Relaxed surfaces of Pt2Ga3 (P-3m1)

Miller indices refer to the conventional cell with roughly a = 4.2 Å, c = 5.2 Å. A slab's termination, or an adsorbate's site, needn't be the most stable one. Unless it was free, the lattice is the bulk crystal's, which may come from another functional.

A (01-11) slab (15 Ga and 10 Pt atoms), relaxed in r2SCAN:
25
Lattice="4.243 0 0 -2.1215 6.4056 0 0 0 28.1245" pbc="T T F"
Ga 2.121 3.748 7.481
Pt 0 5.117 7.74
Ga 0 0.175 7.795
Pt 2.121 1.472 8.527
Ga 0 2.916 8.971
Ga 0 5.665 10.203
Pt 0 0.729 10.592
Ga 2.121 2.181 10.989
Pt 0 3.564 11.567
Ga 2.121 5.063 11.999
Ga 0 1.292 13.128
Pt 2.121 2.783 13.554
Ga 0 4.216 14.062
Pt 2.121 5.649 14.57
Ga 2.121 0.734 14.997
Ga 2.121 3.369 16.125
Pt 0 4.867 16.558
Ga 2.121 6.25 17.135
Pt 2.121 1.297 17.532
Ga 0 2.766 17.922
Ga 0 5.516 19.153
Pt 0 0.554 19.597
Ga 2.121 1.851 20.33
Pt 0 3.314 20.384
Ga 2.121 4.684 20.643

A (10-10) slab (24 Ga and 16 Pt atoms), relaxed in r2SCAN:
40
Lattice="6.7478 0 0 1.4119 6.5984 0 0 0 28.918" pbc="T T F"
Ga 0.56 0.453 7.048
Ga 3.997 0.6 8.425
Pt 6.201 2.162 8.43
Ga 1.423 3.783 8.425
Pt 3.412 5.611 8.43
Ga 5.559 4.495 9.072
Pt 3.526 2.851 9.535
Pt 7.459 6.032 9.603
Ga 1.535 1.241 9.656
Ga 5.465 1.692 10.804
Ga 2.798 4.99 10.804
Ga 6.667 5.392 11.893
Pt 0.733 0.593 12.043
Ga 2.676 2.164 11.995
Pt 4.739 3.832 12.113
Pt 4.756 1.083 13.224
Ga 6.869 2.854 13.249
Pt 2.054 4.424 13.224
Ga 4.228 6.119 13.249
Ga 8.134 6.578 14.431
Ga 4.106 3.32 14.487
Ga 3.959 0.445 15.669
Pt 6.072 2.216 15.694
Ga 1.264 3.778 15.669
Pt 3.437 5.474 15.694
Pt 7.5 6.065 16.805
Ga 1.404 1.135 16.923
Pt 3.347 2.706 16.875
Ga 5.572 4.506 17.025
Ga 5.363 1.608 18.114
Ga 2.694 4.908 18.114
Ga 2.545 2.058 19.262
Pt 4.781 3.866 19.315
Pt 0.554 0.448 19.383
Ga 6.681 5.403 19.846
Pt 4.627 1.137 20.488
Ga 6.831 2.699 20.493
Pt 2.08 4.286 20.488
Ga 4.069 6.115 20.493
Ga 3.52 2.846 21.87

A (02-21) slab (36 Ga and 24 Pt atoms), relaxed in r2SCAN:
60
Lattice="4.243 0 0 0 22.237 0 0 0 24.6241" pbc="T T F"
Ga 0 0.532 6.907
Ga 2.121 3.658 7.571
Ga 0 14.799 7.623
Pt 2.121 1.119 7.985
Pt 2.121 16.039 8.148
Pt 0 4.929 8.194
Pt 0 12.343 8.223
Ga 2.121 6.339 8.644
Ga 0 17.446 8.624
Ga 2.121 13.53 8.656
Ga 0 2.543 8.923
Ga 2.121 20.897 8.929
Ga 0 9.81 8.98
Pt 2.121 18.544 9.633
Pt 0 7.418 9.671
Pt 2.121 11.064 9.756
Pt 0 22.207 9.774
Ga 2.121 8.7 10.521
Ga 0 19.805 10.496
Ga 2.121 1.201 10.564
Ga 0 4.885 10.722
Ga 0 12.295 10.689
Ga 2.121 15.944 10.653
Pt 2.121 6.193 11.438
Pt 2.121 13.584 11.393
Pt 0 17.284 11.392
Pt 0 2.494 11.503
Ga 2.121 3.839 12.286
Ga 0 7.427 12.328
Ga 2.121 10.944 12.34
Ga 0 14.937 12.284
Ga 2.121 18.453 12.296
Ga 0 22.042 12.338
Pt 2.121 1.149 13.121
Pt 2.121 8.596 13.232
Pt 0 12.296 13.231
Pt 0 19.687 13.186
Ga 2.121 13.585 13.935
Ga 2.121 20.995 13.902
Ga 0 9.936 13.971
Ga 0 2.442 14.06
Ga 2.121 6.075 14.128
Ga 0 17.18 14.104
Pt 2.121 3.673 14.851
Pt 0 14.816 14.868
Pt 0 7.336 14.992
Pt 2.121 18.462 14.953
Ga 2.121 16.07 15.644
Ga 2.121 1.1 15.701
Ga 0 4.983 15.695
Ga 2.121 8.434 16
Ga 0 12.35 15.968
Ga 0 19.541 15.98
Pt 2.121 13.537 16.401
Pt 2.121 20.951 16.43
Pt 0 9.841 16.476
Pt 0 2.524 16.639
Ga 2.121 11.081 17.001
Ga 0 22.222 17.053
Ga 2.121 3.111 17.717

A (11-20) slab (18 Ga and 12 Pt atoms), relaxed in r2SCAN:
30
Lattice="5.2469 0 0 0 7.349 0 0 0 24.8274" pbc="T T F"
Ga 0 0 6.976
Ga 1.851 2.547 7.084
Ga 3.396 4.802 7.084
Pt 4.42 2.4 7.192
Pt 0.826 4.949 7.192
Ga 3.378 1.203 9.173
Ga 0 3.675 9.229
Ga 1.869 6.146 9.173
Pt 0.884 1.209 9.327
Pt 4.363 6.14 9.327
Ga 0 0 11.379
Ga 1.883 2.437 11.359
Pt 4.362 2.465 11.356
Pt 0.884 4.884 11.356
Ga 3.364 4.912 11.359
Ga 0 3.675 13.448
Pt 0.884 1.21 13.472
Ga 3.364 1.238 13.469
Ga 1.883 6.111 13.469
Pt 4.362 6.139 13.472
Pt 4.363 2.466 15.501
Pt 0.884 4.883 15.501
Ga 0 0 15.599
Ga 1.869 2.472 15.654
Ga 3.378 4.877 15.654
Pt 0.826 1.274 17.636
Pt 4.42 6.075 17.636
Ga 3.396 1.128 17.743
Ga 1.851 6.221 17.743
Ga 0 3.675 17.851
